Relaxed point defects in KCuHfSe3 (P21/m)

Each is one defect in a periodic cell, named by the atoms that it adds and removes. Nearby atoms may have rearranged, and its site needn't be the most stable one. Unless it was free, the lattice is the bulk crystal's, which may come from another functional.

One Se vacancy (Cu8Hf8K8Se23, charge -1, atomic moments summing to 0.6 μB), loosely relaxed in r2SCAN:
47
Lattice="-5.2978 0 -8.8461 8.7224 -7.7668 0.0145 -8.7224 -7.7668 -0.0145" pbc="T T T"
Se -6.726 -8.749 -7.697
Se -6.756 -4.846 -7.689
Se -6.773 -12.611 -7.616
Se 1.925 -8.743 -7.595
Hf -8.582 -6.84 -7.625
Se -1.736 -12.695 -7.52
Se -10.483 -8.68 -7.524
Se -1.731 -8.746 -7.515
Se -1.75 -4.83 -7.513
Hf 0.15 -10.739 -7.374
Hf -8.575 -10.617 -7.394
Hf 0.123 -6.758 -7.353
K -4.314 -14.562 -6.612
K -4.249 -10.675 -6.568
K -4.279 -6.794 -6.583
K -4.274 -2.912 -6.575
Cu -7.526 -8.105 -5.418
Cu -7.528 -5.543 -5.438
Cu 1.326 -4.782 -5.252
Cu 1.317 -8.823 -5.245
Se -0.014 -10.897 -4.796
Se -0.075 -6.793 -4.764
Se -0.011 -2.697 -4.803
Se -5.26 -8.733 -4.06
Se -5.269 -4.868 -4.06
Se -5.183 -12.621 -4.031
Se 3.543 -8.733 -4.016
Cu -6.619 -10.703 -3.529
Cu 2.116 -10.661 -3.503
Cu -6.708 -6.806 -3.547
Cu 2.113 -6.801 -3.524
K -0.991 -8.795 -2.304
K -1.01 -4.817 -2.308
K -1.026 -0.952 -2.254
K -0.998 -12.652 -2.243
Hf -5.417 -8.743 -1.5
Hf -5.422 -4.905 -1.502
Hf 3.306 -8.738 -1.421
Se -3.474 -6.807 -1.398
Hf 3.31 -4.801 -1.423
Se -3.507 -10.681 -1.299
Se 5.191 -6.789 -1.252
Se -3.541 -2.93 -1.288
Se 1.504 -10.687 -1.164
Se -7.275 -6.804 -1.218
Se 1.497 -6.795 -1.182
Se 1.462 -2.908 -1.176

Se in place of one K atom (Cu8Hf8K7Se25, charge -3), loosely relaxed in r2SCAN:
48
Lattice="-5.2978 0 -8.8461 8.7224 -7.7668 0.0145 -8.7224 -7.7668 -0.0145" pbc="T T T"
Se -6.569 -8.801 -7.716
Se -6.652 -4.729 -7.736
Se -6.824 -12.685 -7.649
Se -1.621 -12.694 -7.62
Se 1.838 -8.662 -7.635
Se -10.298 -8.603 -7.586
Se -1.805 -4.735 -7.551
Hf -8.553 -10.597 -7.493
Se -1.856 -8.781 -7.492
Hf -8.386 -6.814 -7.536
Hf 0.125 -10.682 -7.421
Hf 0.035 -6.765 -7.387
K -4.187 -11.047 -6.554
K -4.288 -2.64 -6.628
K -4.216 -6.752 -6.53
Cu -7.204 -8.755 -5.366
Se -11.909 -7.801 -5.427
Cu -7.224 -4.765 -5.383
Cu 1.106 -8.691 -5.333
Cu 1.278 -4.904 -5.297
Se -8.549 -6.759 -4.939
Se -0.011 -2.863 -4.862
Se -0.147 -10.749 -4.828
Se -0.293 -6.746 -4.787
Se -5.035 -8.783 -4.069
Se -5.092 -4.745 -4.07
Se -5.292 -12.689 -4.016
Se 3.154 -8.675 -3.929
Cu -6.579 -10.653 -3.568
Cu -6.426 -6.782 -3.63
Cu 1.992 -10.759 -3.472
Cu 1.841 -6.696 -3.427
K -1.394 -0.859 -2.77
K -1.101 -12.773 -2.358
K -1.001 -8.793 -2.292
K -1.032 -4.706 -2.288
Hf -5.402 -4.901 -1.462
Hf 3.187 -4.805 -1.451
Se -3.517 -10.753 -1.357
Hf 3.132 -8.767 -1.412
Hf -5.309 -8.703 -1.447
Se -3.413 -6.746 -1.41
Se -7.195 -6.833 -1.325
Se 5.024 -6.81 -1.252
Se -3.6 -2.837 -1.316
Se 1.462 -2.776 -1.225
Se 1.399 -10.821 -1.141
Se 1.351 -6.73 -1.071
